Relaxed structures: Cmcm ZrSi2(010) on P63/mmc AuSn(0001)

6 cells of ZrSi2(010) on 5 of AuSn(0001), with [100] along [1-100]; the film is strained by +1.9% and −1.4% in the plane and −0.1% along its normal. The learned potential PET-MAD placed the film on the substrate, for up to three pairs of terminations. DFT then relaxed up to 6 Å on each side of the interface, with the rest of the substrate held and the rest of the film rigid, and the same atoms of each slab alone.

The interface (25 Au, 48 Si, 25 Sn and 24 Zr atoms), relaxed in r2SCAN+rVV10:
122
Lattice="0 7.5072 0 -10.8357 -3.7536 0 0 0 40.32" pbc="T T F"
Sn -8.675 -2.502 6.769
Sn -6.508 1.251 6.769
Sn -2.174 1.251 6.769
Sn -4.341 5.005 6.769
Sn -0.007 5.005 6.769
Au -8.675 0 7.954
Au -4.34 0 7.954
Au -0.006 0 7.954
Au -6.508 3.754 7.954
Au -2.173 3.754 7.954
Sn -6.504 -1.251 9.402
Sn -8.671 2.502 9.402
Sn -4.337 2.502 9.402
Sn -0.003 2.502 9.402
Sn -2.17 6.256 9.402
Au -8.671 -0.001 10.832
Au -4.337 -0.001 10.832
Au -0.003 -0.001 10.832
Au -6.504 3.753 10.832
Au -2.17 3.753 10.832
Sn -8.669 -2.502 12.241
Sn -6.501 1.251 12.241
Sn -2.167 1.251 12.241
Sn -4.334 5.005 12.241
Sn 0 5.005 12.241
Au -8.669 0 13.637
Au -4.334 0 13.637
Au 0 0 13.637
Au -6.501 3.754 13.637
Au -2.167 3.754 13.637
Sn -4.326 2.44 15.044
Sn -8.649 2.48 15.046
Sn -6.524 -1.27 15.075
Sn -0.006 2.442 15.068
Sn -2.184 6.213 15.077
Au -8.742 -0.021 16.435
Au -2.16 3.619 16.426
Au -10.814 3.72 16.426
Au -6.402 3.732 16.433
Au -4.365 -0.013 16.459
Sn -8.48 -2.493 17.85
Sn -6.705 1.274 17.848
Sn -4.198 4.945 17.838
Sn -0.101 4.919 17.836
Sn -2.181 1.16 18
Au -10.578 3.655 19.117
Au -4.712 -0.117 19.173
Au -8.942 -0.137 19.298
Au -2.148 3.615 19.32
Au -6.212 3.652 19.282
Zr -7.539 -2.013 21.04
Zr -7.512 1.721 21.034
Zr -0.305 5.416 21.04
Zr -3.881 1.783 21.06
Zr -0.332 1.795 21.053
Zr -3.912 5.423 21.052
Si -9.356 3.601 21.515
Si -5.7 -0.155 21.605
Si -2.107 -0.165 21.558
Si -5.717 3.602 21.744
Si -9.337 -0.144 21.767
Si -2.108 3.623 21.808
Si -3.91 -0.141 23.184
Si -7.552 3.607 23.223
Si -0.287 7.363 23.158
Si -7.509 -0.143 23.253
Si -3.918 3.609 23.326
Si -0.301 3.61 23.334
Zr -9.331 -2.017 24.092
Zr -9.33 1.729 24.09
Zr -5.72 1.736 24.092
Zr -2.105 1.728 24.093
Zr -5.723 5.479 24.086
Zr -2.105 5.492 24.089
Si -7.525 -2.021 26.231
Si -9.331 -0.144 26.211
Si -5.719 -0.144 26.211
Si -2.107 -0.144 26.211
Si -7.525 1.732 26.231
Si -3.913 1.732 26.231
Si -0.301 1.732 26.231
Si -9.331 3.61 26.211
Si -5.719 3.61 26.211
Si -2.107 3.61 26.211
Si -3.913 5.486 26.231
Si -0.301 5.486 26.231
Zr -7.525 -0.145 28.359
Zr -3.913 -0.145 28.359
Zr -7.525 3.609 28.359
Zr -3.913 3.609 28.359
Zr -0.301 3.609 28.359
Zr -0.301 7.363 28.359
Si -9.331 -2.022 29.141
Si -9.331 1.732 29.141
Si -5.719 1.732 29.141
Si -2.107 1.732 29.141
Si -5.719 5.486 29.141
Si -2.107 5.486 29.141
Si -7.526 -2.024 30.716
Si -7.526 1.73 30.716
Si -3.914 1.73 30.716
Si -0.302 1.73 30.716
Si -3.914 5.483 30.716
Si -0.302 5.483 30.716
Zr -9.332 -0.148 31.432
Zr -5.72 -0.148 31.432
Zr -2.108 -0.148 31.432
Zr -9.332 3.605 31.432
Zr -5.72 3.606 31.432
Zr -2.108 3.606 31.432
Si -9.33 -2.02 33.595
Si -7.529 -0.15 33.613
Si -3.917 -0.15 33.613
Si -9.33 1.734 33.595
Si -5.718 1.734 33.595
Si -2.106 1.734 33.595
Si -7.529 3.604 33.613
Si -3.917 3.604 33.613
Si -0.306 3.604 33.613
Si -5.718 5.488 33.595
Si -2.106 5.487 33.595
Si -0.306 7.357 33.613

The strained slab of Cmcm ZrSi2(010) alone (48 Si and 24 Zr atoms), relaxed in r2SCAN+rVV10:
72
Lattice="0 7.5072 0 -10.8357 -3.7536 0 0 0 25.6" pbc="T T F"
Zr -7.529 -2.041 6.563
Zr -7.528 1.714 6.565
Zr -3.917 1.713 6.563
Zr -0.305 1.713 6.565
Zr -3.917 5.467 6.566
Zr -0.305 5.467 6.563
Si -9.334 -0.163 6.817
Si -2.111 -0.163 6.82
Si -5.722 3.59 6.821
Si -5.723 -0.164 6.955
Si -9.335 3.59 6.968
Si -2.111 3.59 6.954
Si -7.55 -0.163 8.607
Si -3.893 -0.163 8.607
Si -7.503 3.591 8.61
Si -3.938 3.59 8.607
Si -0.281 3.591 8.607
Si -0.329 7.344 8.61
Zr -9.333 -2.055 9.498
Zr -9.334 1.729 9.498
Zr -5.721 1.699 9.498
Zr -2.11 1.729 9.498
Zr -5.721 5.482 9.498
Zr -2.11 5.452 9.498
Si -7.527 -2.039 11.628
Si -9.333 -0.162 11.608
Si -5.721 -0.162 11.608
Si -2.109 -0.162 11.608
Si -7.527 1.714 11.628
Si -3.915 1.714 11.628
Si -0.303 1.715 11.628
Si -9.333 3.592 11.608
Si -5.721 3.592 11.608
Si -2.109 3.592 11.608
Si -3.915 5.468 11.628
Si -0.303 5.468 11.628
Zr -7.527 -0.162 13.756
Zr -3.916 -0.163 13.756
Zr -7.527 3.591 13.756
Zr -3.916 3.591 13.756
Zr -0.304 3.591 13.756
Zr -0.304 7.345 13.756
Si -9.333 -2.039 14.538
Si -9.333 1.714 14.538
Si -5.721 1.714 14.538
Si -2.11 1.714 14.538
Si -5.721 5.468 14.538
Si -2.11 5.468 14.538
Si -7.528 -2.042 16.113
Si -7.528 1.712 16.113
Si -3.917 1.712 16.113
Si -0.304 1.712 16.113
Si -3.917 5.465 16.113
Si -0.304 5.465 16.113
Zr -9.334 -0.166 16.829
Zr -5.722 -0.166 16.829
Zr -2.111 -0.166 16.829
Zr -9.334 3.587 16.829
Zr -5.722 3.587 16.829
Zr -2.111 3.587 16.829
Si -9.332 -2.038 18.992
Si -7.532 -0.168 19.01
Si -3.92 -0.168 19.01
Si -9.332 1.716 18.992
Si -5.72 1.716 18.992
Si -2.108 1.716 18.992
Si -7.532 3.586 19.01
Si -3.92 3.586 19.01
Si -0.308 3.586 19.01
Si -5.72 5.47 18.992
Si -2.108 5.47 18.992
Si -0.308 7.339 19.01

The interface (25 Au, 48 Si, 25 Sn and 24 Zr atoms), relaxed in r2SCAN+rVV10:
122
Lattice="0 7.5072 0 -10.8357 -3.7536 0 0 0 40.32" pbc="T T F"
Sn -8.675 -2.502 6.593
Sn -6.508 1.251 6.593
Sn -2.174 1.251 6.593
Sn -4.341 5.005 6.593
Sn -0.007 5.005 6.593
Au -8.675 0 7.779
Au -4.34 0 7.779
Au -0.006 0 7.779
Au -6.508 3.754 7.779
Au -2.173 3.754 7.779
Sn -6.504 -1.251 9.227
Sn -8.671 2.502 9.227
Sn -4.337 2.502 9.227
Sn -0.003 2.502 9.227
Sn -2.17 6.256 9.227
Au -8.671 -0.001 10.657
Au -4.337 -0.001 10.657
Au -0.003 -0.001 10.657
Au -6.504 3.753 10.657
Au -2.17 3.753 10.657
Sn -8.669 -2.502 12.066
Sn -6.501 1.251 12.066
Sn -2.167 1.251 12.066
Sn -4.334 5.005 12.066
Sn 0 5.005 12.066
Au -8.669 0 13.462
Au -4.334 0 13.462
Au 0 0 13.462
Au -6.501 3.754 13.462
Au -2.167 3.754 13.462
Sn -6.526 -1.2 14.779
Sn -4.306 2.568 14.798
Sn -10.835 -1.258 14.886
Sn -8.682 2.432 14.883
Sn -2.146 6.183 14.874
Au -4.101 0.177 16.23
Au -10.834 3.672 16.247
Au -6.705 3.923 16.233
Au -8.637 0.035 16.407
Au -2.16 3.791 16.416
Sn -6.315 1.379 17.334
Sn -4.495 5.136 17.328
Sn -10.814 1.149 17.641
Sn -8.771 -2.382 17.773
Sn -2.047 1.373 17.798
Au -3.94 -0.301 19.007
Au -6.891 3.457 19.014
Au -10.818 3.667 19.012
Au -7.242 -0.441 19.07
Au -3.586 3.317 19.063
Si -10.828 1.499 20.342
Si -7.175 1.547 20.578
Si -3.657 5.303 20.574
Si -3.603 1.53 20.745
Si -10.833 -2.166 20.788
Si -7.213 -2.227 20.751
Zr -1.8 -0.352 21.454
Zr -9.045 -0.306 21.503
Zr -5.435 -0.327 21.549
Zr -9.028 3.402 21.458
Zr -5.388 3.422 21.55
Zr -1.778 3.451 21.499
Si -9.032 -2.211 23.607
Si -10.831 -0.32 23.639
Si -7.239 -0.328 23.643
Si -3.595 -0.334 23.633
Si -5.409 1.545 23.63
Si -1.791 1.54 23.605
Si -9.03 1.552 23.598
Si -10.829 3.416 23.617
Si -7.228 3.419 23.632
Si -3.586 3.425 23.641
Si -5.411 5.301 23.628
Si -1.795 5.305 23.596
Zr -10.829 -2.205 25.791
Zr -7.217 -2.205 25.791
Zr -10.829 1.548 25.791
Zr -7.217 1.548 25.791
Zr -3.605 1.548 25.791
Zr -3.605 5.302 25.791
Si -9.023 -0.329 26.573
Si -5.411 -0.329 26.573
Si -1.799 -0.329 26.573
Si -9.023 3.425 26.573
Si -5.411 3.425 26.573
Si -1.799 3.425 26.573
Si -10.829 -0.329 28.129
Si -7.217 -0.329 28.129
Si -3.605 -0.329 28.129
Si -10.829 3.425 28.129
Si -7.217 3.425 28.129
Si -3.605 3.425 28.129
Zr -9.023 -2.205 28.912
Zr -9.023 1.548 28.912
Zr -5.411 1.548 28.912
Zr -1.799 1.548 28.912
Zr -5.411 5.302 28.912
Zr -1.799 5.302 28.912
Si -9.025 -0.328 31.045
Si -5.413 -0.328 31.045
Si -1.801 -0.328 31.045
Si -9.025 3.426 31.045
Si -5.413 3.426 31.045
Si -1.801 3.426 31.045
Si -10.829 -2.204 31.076
Si -7.217 -2.204 31.076
Si -10.829 1.55 31.076
Si -7.217 1.549 31.076
Si -3.605 1.55 31.076
Si -3.605 5.303 31.076
Zr -10.832 -0.33 33.171
Zr -7.22 -0.33 33.171
Zr -3.608 -0.33 33.171
Zr -10.832 3.423 33.171
Zr -7.22 3.423 33.171
Zr -3.608 3.423 33.171
Si -9.026 -2.208 33.743
Si -9.026 1.546 33.743
Si -5.414 1.546 33.743
Si -1.802 1.546 33.743
Si -5.414 5.299 33.743
Si -1.802 5.299 33.743

The strained slab of Cmcm ZrSi2(010) alone (48 Si and 24 Zr atoms), relaxed in r2SCAN+rVV10:
72
Lattice="0 7.5072 0 -10.8357 -3.7536 0 0 0 25.92" pbc="T T F"
Si -10.826 -2.222 6.67
Si -7.216 -2.223 6.654
Si -10.825 1.531 6.659
Si -7.214 1.531 6.672
Si -3.603 1.531 6.672
Si -3.601 5.285 6.669
Zr -9.02 -0.346 7.177
Zr -5.409 -0.348 7.178
Zr -1.796 -0.345 7.178
Zr -9.021 3.409 7.177
Zr -5.409 3.41 7.178
Zr -1.795 3.408 7.178
Si -9.02 -2.222 9.287
Si -10.826 -0.346 9.324
Si -7.214 -0.345 9.323
Si -3.603 -0.346 9.324
Si -9.02 1.532 9.287
Si -5.409 1.532 9.287
Si -1.796 1.532 9.287
Si -10.826 3.409 9.323
Si -7.214 3.408 9.323
Si -3.603 3.409 9.324
Si -5.408 5.285 9.287
Si -1.796 5.285 9.287
Zr -10.826 -2.222 11.453
Zr -7.214 -2.222 11.453
Zr -10.826 1.531 11.453
Zr -7.214 1.531 11.453
Zr -3.602 1.531 11.453
Zr -3.602 5.285 11.453
Si -9.02 -0.345 12.235
Si -5.408 -0.346 12.235
Si -1.796 -0.345 12.235
Si -9.02 3.408 12.235
Si -5.408 3.408 12.235
Si -1.796 3.408 12.235
Si -10.826 -0.345 13.791
Si -7.214 -0.345 13.791
Si -3.602 -0.345 13.791
Si -10.826 3.408 13.791
Si -7.214 3.408 13.791
Si -3.602 3.408 13.791
Zr -9.02 -2.222 14.574
Zr -9.02 1.532 14.574
Zr -5.408 1.532 14.574
Zr -1.796 1.532 14.574
Zr -5.408 5.285 14.574
Zr -1.796 5.285 14.574
Si -10.826 -2.221 16.738
Si -7.214 -2.221 16.738
Si -9.022 -0.345 16.707
Si -5.41 -0.345 16.707
Si -1.798 -0.345 16.707
Si -10.826 1.533 16.738
Si -7.214 1.533 16.738
Si -3.602 1.533 16.738
Si -9.022 3.409 16.707
Si -5.41 3.409 16.707
Si -1.798 3.409 16.707
Si -3.602 5.286 16.738
Zr -10.829 -0.347 18.833
Zr -7.217 -0.347 18.833
Zr -3.605 -0.347 18.833
Zr -10.829 3.406 18.833
Zr -7.217 3.406 18.833
Zr -3.605 3.406 18.833
Si -9.023 -2.225 19.405
Si -9.023 1.529 19.405
Si -5.411 1.529 19.405
Si -1.799 1.529 19.405
Si -5.411 5.282 19.405
Si -1.799 5.282 19.405

The interface (25 Au, 48 Si, 25 Sn and 24 Zr atoms), relaxed in r2SCAN+rVV10:
122
Lattice="0 7.5072 0 -10.8357 -3.7536 0 0 0 40.32" pbc="T T F"
Sn -8.675 -2.502 6.867
Sn -6.508 1.251 6.867
Sn -2.174 1.251 6.867
Sn -4.341 5.005 6.867
Sn -0.007 5.005 6.867
Au -8.675 0 8.053
Au -4.34 0 8.053
Au -0.006 0 8.053
Au -6.508 3.754 8.053
Au -2.173 3.754 8.053
Sn -6.504 -1.251 9.501
Sn -8.671 2.502 9.501
Sn -4.337 2.502 9.501
Sn -0.003 2.502 9.501
Sn -2.17 6.256 9.501
Au -8.671 -0.001 10.931
Au -4.337 -0.001 10.931
Au -0.003 -0.001 10.931
Au -6.504 3.753 10.931
Au -2.17 3.753 10.931
Sn -8.669 -2.502 12.339
Sn -6.501 1.251 12.339
Sn -2.167 1.251 12.339
Sn -4.334 5.005 12.339
Sn 0 5.005 12.339
Au -8.669 0 13.736
Au -4.334 0 13.736
Au 0 0 13.736
Au -6.501 3.754 13.736
Au -2.167 3.754 13.736
Sn -6.498 -1.262 15.14
Sn -10.817 -1.211 15.055
Sn -8.654 2.45 15.107
Sn -4.327 2.455 15.089
Sn -2.173 6.292 15.056
Au -10.667 -3.609 16.532
Au -6.476 3.598 16.534
Au -2.314 3.875 16.537
Au -8.635 0.088 16.676
Au -4.38 0.089 16.654
Sn -2.092 1.317 17.564
Sn -0.084 5.088 17.556
Sn -8.58 -2.401 17.811
Sn -4.409 5.113 17.815
Sn -6.499 1.218 18.022
Au -10.323 3.371 19.347
Au -2.685 3.361 19.347
Au -6.507 3.967 19.297
Au -9.888 -0.435 19.399
Au -3.108 -0.436 19.415
Si -6.495 1.525 20.855
Si -10.104 -2.25 21.116
Si -6.498 -1.988 21.124
Si -8.162 -0.274 21.117
Si -4.834 -0.271 21.128
Si -1.169 -0.316 21.144
Si -10.073 1.549 21.088
Si -2.92 1.549 21.094
Si -4.711 3.448 21.069
Si -0.99 3.437 21.126
Si -8.288 3.451 21.077
Si -2.883 5.249 21.116
Zr -8.315 -2.202 23.214
Zr -8.293 1.591 23.189
Zr -4.701 1.589 23.193
Zr -1.087 1.564 23.193
Zr -4.68 5.305 23.213
Zr -1.067 5.317 23.194
Si -10.101 -0.307 24.005
Si -6.498 -0.303 23.992
Si -2.893 -0.306 24.003
Si -10.11 3.44 24.007
Si -6.496 3.448 24.011
Si -2.883 3.44 24.009
Si -8.303 -0.308 25.559
Si -4.691 -0.308 25.559
Si -1.079 -0.308 25.559
Si -8.303 3.446 25.559
Si -4.691 3.446 25.559
Si -1.079 3.446 25.559
Zr -10.109 -2.185 26.341
Zr -6.497 -2.185 26.341
Zr -10.109 1.569 26.341
Zr -6.497 1.569 26.341
Zr -2.885 1.569 26.341
Zr -2.885 5.323 26.341
Si -8.303 -2.184 28.489
Si -10.108 -0.307 28.469
Si -6.497 -0.307 28.469
Si -2.885 -0.307 28.469
Si -8.303 1.569 28.489
Si -4.691 1.569 28.489
Si -1.079 1.569 28.489
Si -10.108 3.446 28.469
Si -6.497 3.446 28.469
Si -2.885 3.446 28.469
Si -4.691 5.323 28.489
Si -1.079 5.323 28.489
Zr -8.304 -0.31 30.591
Zr -4.692 -0.31 30.591
Zr -1.081 -0.31 30.591
Zr -8.304 3.443 30.591
Zr -4.692 3.443 30.591
Zr -1.081 3.443 30.591
Si -10.11 -2.187 31.49
Si -6.498 -2.187 31.49
Si -10.11 1.567 31.49
Si -6.498 1.567 31.49
Si -2.886 1.567 31.49
Si -2.886 5.321 31.49
Si -8.305 -2.188 33.19
Si -8.305 1.566 33.19
Si -4.693 1.565 33.19
Si -1.081 1.565 33.19
Si -4.693 5.319 33.19
Si -1.081 5.319 33.19
Zr -10.113 -0.309 33.502
Zr -6.501 -0.309 33.502
Zr -2.889 -0.309 33.502
Zr -10.113 3.444 33.502
Zr -6.501 3.444 33.502
Zr -2.889 3.444 33.502

The strained slab of Cmcm ZrSi2(010) alone (48 Si and 24 Zr atoms), relaxed in r2SCAN+rVV10:
72
Lattice="0 7.5072 0 -10.8357 -3.7536 0 0 0 25.6" pbc="T T F"
Si -10.104 -2.201 6.549
Si -6.492 -2.201 6.549
Si -10.104 1.553 6.549
Si -6.492 1.553 6.549
Si -2.88 1.553 6.549
Si -2.88 5.306 6.549
Si -8.298 -0.324 6.583
Si -4.686 -0.324 6.583
Si -1.074 -0.324 6.583
Si -8.298 3.43 6.583
Si -4.686 3.43 6.583
Si -1.074 3.43 6.583
Zr -8.298 -2.201 8.815
Zr -8.298 1.553 8.815
Zr -4.686 1.553 8.815
Zr -1.074 1.553 8.815
Zr -4.686 5.306 8.815
Zr -1.074 5.306 8.815
Si -10.104 -0.324 9.466
Si -6.492 -0.324 9.466
Si -2.88 -0.324 9.466
Si -10.104 3.429 9.466
Si -6.492 3.429 9.466
Si -2.88 3.429 9.466
Si -8.299 -0.324 11.065
Si -4.687 -0.324 11.065
Si -1.075 -0.324 11.065
Si -8.299 3.429 11.065
Si -4.687 3.429 11.065
Si -1.075 3.429 11.065
Zr -10.104 -2.201 11.847
Zr -6.492 -2.201 11.847
Zr -10.104 1.553 11.847
Zr -6.492 1.553 11.847
Zr -2.881 1.553 11.847
Zr -2.881 5.306 11.847
Si -8.298 -2.201 13.995
Si -10.104 -0.324 13.975
Si -6.492 -0.324 13.975
Si -2.88 -0.324 13.975
Si -8.298 1.553 13.995
Si -4.686 1.553 13.995
Si -1.074 1.553 13.995
Si -10.104 3.43 13.975
Si -6.492 3.43 13.975
Si -2.88 3.43 13.975
Si -4.686 5.306 13.995
Si -1.074 5.306 13.995
Zr -8.3 -0.327 16.097
Zr -4.688 -0.327 16.097
Zr -1.076 -0.327 16.097
Zr -8.3 3.427 16.097
Zr -4.688 3.427 16.097
Zr -1.076 3.427 16.097
Si -10.106 -2.203 16.996
Si -6.494 -2.203 16.996
Si -10.106 1.551 16.996
Si -6.494 1.551 16.996
Si -2.882 1.551 16.996
Si -2.882 5.304 16.996
Si -8.3 -2.204 18.696
Si -8.3 1.549 18.696
Si -4.689 1.549 18.696
Si -1.077 1.549 18.696
Si -4.689 5.303 18.696
Si -1.077 5.303 18.696
Zr -10.108 -0.326 19.009
Zr -6.496 -0.326 19.009
Zr -2.884 -0.326 19.009
Zr -10.108 3.428 19.009
Zr -6.496 3.428 19.009
Zr -2.884 3.428 19.009
